Relaxed surfaces of PbWO4 (P21/c)

Miller indices refer to the conventional cell with roughly a = 5.6 Å, b = 5.0 Å, c = 13.6 Å, beta = 107.6°. A slab's termination, or an adsorbate's site, needn't be the most stable one. Unless it was free, the lattice is the bulk crystal's, which may come from another functional.

A (21-3) slab (80 O, 20 Pb and 20 W atoms), relaxed in r2SCAN+rVV10 with the first 48 atoms held:
120
Lattice="11.3371 0 0 -3.5425 13.4717 0 0 0 27.6379" pbc="T T F"
O 6.658 12.188 11.482
O 10.378 1.568 11.593
Pb 6.36 2.758 11.653
O 2.451 8.381 11.856
O 1.768 5.609 12.018
W 4.336 8.626 12.063
W -3.417 13.282 12.091
Pb -1.387 5.597 12.225
O 5.937 5.132 12.348
O 6.039 7.868 12.35
O 8.592 3.504 12.491
O 1.765 1.192 12.553
O 7.987 0.848 12.761
O -2.382 12.007 12.823
O 0.171 7.643 12.964
O 0.272 10.379 12.966
Pb 7.596 9.914 13.089
W 9.626 2.229 13.223
W 1.873 6.885 13.251
O 4.442 9.902 13.296
O 3.759 7.13 13.458
O 10.712 0.471 13.721
Pb -0.15 12.753 13.661
O -0.449 3.323 13.832
O 2.351 12.868 13.806
O 6.07 2.248 13.917
Pb 2.052 3.438 13.977
O -1.857 9.061 14.18
O 8.797 6.289 14.342
W 7.156 0.49 14.415
W 0.029 9.306 14.387
Pb 5.643 6.277 14.549
O 1.63 5.812 14.672
O 1.732 8.548 14.674
O 4.285 4.184 14.815
O 8.795 1.872 14.877
O 3.68 1.527 15.085
O 4.647 12.687 15.147
O 7.2 8.323 15.288
O 7.302 11.059 15.29
Pb 3.289 10.594 15.413
W 5.319 2.909 15.547
W 8.903 7.565 15.575
O 0.135 10.582 15.62
O -0.549 7.81 15.782
O 6.404 1.151 16.045
Pb 6.88 13.433 15.985
O 6.581 4.003 16.156
O 6.791 1.517 7.151
O 10.08 4.176 7.646
Pb 7.569 4.113 7.835
O 8.903 8.947 8.227
O 1.991 12.905 8.309
O 8.775 6.179 8.468
O 0.933 5.746 8.597
W 7.062 0.813 8.733
W -0.799 5.411 8.877
O 4.83 13.103 8.906
O 3.399 0.881 9.316
Pb -2.641 11.134 9.308
O -0.41 11.549 9.29
Pb 10.614 2.024 9.394
O 7.902 2.368 9.39
O 6.781 7.715 9.563
W 8.588 7.878 9.601
O 6.218 4.927 9.674
W 0.913 12.702 9.761
Pb 2.763 4.968 10.001
O -0.971 7.068 10.036
O 1.473 2.735 10.054
O 6.011 0.666 10.324
O -0.882 4.271 10.258
O 0.951 0.109 10.424
O 4.437 6.833 10.733
O 4.547 9.683 10.661
O 1.858 11.427 10.677
O 8.853 9.296 10.82
W 2.606 1.55 10.878
W 6.189 6.211 10.931
Pb 0.607 9.37 10.85
O 8.072 6.494 11.223
Pb 4.201 12.043 11.25
O 3.737 2.82 11.413
O 0.161 13.369 11.471
O 1.742 2.822 16.167
O -1.835 13.371 16.224
Pb 9.039 4.148 16.388
O 5.167 9.696 16.415
W 7.051 9.98 16.707
W 2.839 1.169 16.76
Pb 1.295 6.821 16.788
O 4.387 6.895 16.818
O 8.802 9.358 16.905
O 0.044 4.764 16.961
O 8.693 6.508 16.977
O 4.493 2.61 17.214
O 10.77 2.053 17.314
O 2.784 11.919 17.38
O 2.873 9.123 17.602
Pb -0.861 11.223 17.637
O 0.429 13.456 17.584
W 0.989 3.489 17.877
W 4.652 8.313 18.037
O 7.022 11.264 17.964
O 6.458 8.476 18.075
O 8.879 0.351 18.248
Pb 6.168 0.695 18.244
O 2.045 1.838 18.322
O 2.312 4.642 18.348
Pb 4.543 5.056 18.33
O 8.409 3.088 18.732
W 2.702 10.78 18.761
W 9.719 1.906 18.905
O 0.969 10.445 19.041
O 4.464 10.012 19.17
O -0.088 3.286 19.329
O 4.337 7.244 19.411
Pb 5.671 12.078 19.803
O 3.16 12.015 19.992
O 9.991 1.202 20.487

A (21-4) slab (80 O, 20 Pb and 20 W atoms), relaxed in r2SCAN+rVV10 with the first 50 atoms held:
120
Lattice="11.3371 0 0 3.4872 14.3411 0 0 0 27.5781" pbc="T T F"
O 8.066 6.683 11.406
O 0.957 0.371 11.736
O 2.451 8.705 11.806
W 2.596 1.809 11.968
W 4.336 8.981 11.97
O 8.955 12.44 12.172
O 3.859 2.987 12.392
O 1.768 5.996 12.415
O 6.039 8.279 12.376
Pb 6.36 3.124 12.517
Pb 9.951 6.018 12.621
O 11.609 10.857 12.577
O 3.682 0.155 12.744
O 10.378 1.94 12.65
O 5.937 5.579 12.818
Pb 7.596 10.418 12.774
Pb 11.187 13.312 12.878
O 11.508 8.157 13.019
O 4.442 10.44 12.98
O 13.688 13.449 13.003
O 8.592 3.996 13.223
W 0.126 0.286 13.427
W 1.873 7.455 13.425
O 3.759 7.731 13.589
O 1.765 1.724 13.659
O 7.987 1.418 13.919
O 9.481 9.753 13.989
W 9.626 2.857 14.151
W 11.366 10.028 14.153
O 4.647 13.487 14.355
O 10.888 4.035 14.575
O 8.797 7.043 14.598
O 13.069 9.327 14.559
Pb 2.052 4.171 14.7
O 6.07 2.987 14.834
Pb 5.643 7.066 14.804
O 7.302 11.904 14.76
O 10.712 1.202 14.928
O 1.63 6.626 15.001
Pb 3.289 11.465 14.957
Pb 3.392 0.018 15.061
O 5.893 0.155 15.186
O 7.2 9.204 15.202
O 11.472 11.487 15.163
O 4.285 5.043 15.406
W 7.156 1.333 15.61
W 8.903 8.503 15.608
O 8.795 2.772 15.842
O 10.788 8.778 15.772
O 5.173 10.8 16.172
O 8.914 8.673 8.11
O 10.14 3.927 8.255
O 11.173 14.102 8.412
Pb 7.485 4.006 8.463
O 13.792 13.175 8.533
O 5.763 1.84 8.685
O 8.769 5.997 8.792
Pb 8.911 11.141 8.817
O 11.146 11.39 8.795
O 12.276 5.606 9.089
W 10.517 5.299 9.329
W 12.33 12.708 9.362
W 6.806 0.841 9.635
O 6.773 7.704 9.649
O 8.889 13.526 9.605
W 8.586 7.896 9.65
O 8.044 2.208 9.953
O 6.199 4.942 10.192
O 10.347 7.14 10.204
Pb 10.569 2.021 10.364
O 4.532 9.821 10.414
O 3.355 0.883 10.525
Pb 2.715 5.015 10.482
O 13.164 11.505 10.492
O 8.867 9.47 10.624
Pb 11.914 9.473 10.661
Pb 4.162 12.141 10.734
O 6.67 12.385 10.806
O 11.882 13.858 10.753
O 10.363 4.376 10.86
O 4.449 7.038 10.94
O 1.529 2.96 11.026
W 6.182 6.416 11.232
W 7.911 13.607 11.213
O 6.062 0.738 11.38
O 3.69 2.404 16.199
W 7.057 11.067 16.347
W 5.329 3.877 16.365
O 8.223 0.182 16.552
O 8.79 10.446 16.638
O 14.213 13.107 16.718
O 1.358 3.625 16.825
O 6.57 5.098 16.772
Pb 9.077 5.342 16.844
Pb 12.663 8.01 16.917
O 4.372 8.013 16.954
O 6.397 2.259 17.053
O 11.412 5.978 17.086
Pb 10.524 12.468 17.096
Pb 10.521 1.121 17.214
O 8.707 7.663 17.164
O 2.892 10.344 17.374
O 7.04 12.542 17.386
O 1.708 0.935 17.625
W 2.946 2.301 17.943
W 4.653 9.588 17.928
O 6.466 9.78 17.929
O 4.35 3.957 17.973
W 12.246 4.775 18.217
W 14.06 12.184 18.249
O 12.3 11.877 18.489
O 2.093 6.093 18.784
Pb 4.328 6.342 18.762
O 4.47 11.487 18.786
O 3.989 1.302 18.893
O 10.784 4.308 19.046
Pb 5.754 13.477 19.115
O 2.066 3.382 19.166
O 14.436 13.556 19.323
O 4.325 8.811 19.468
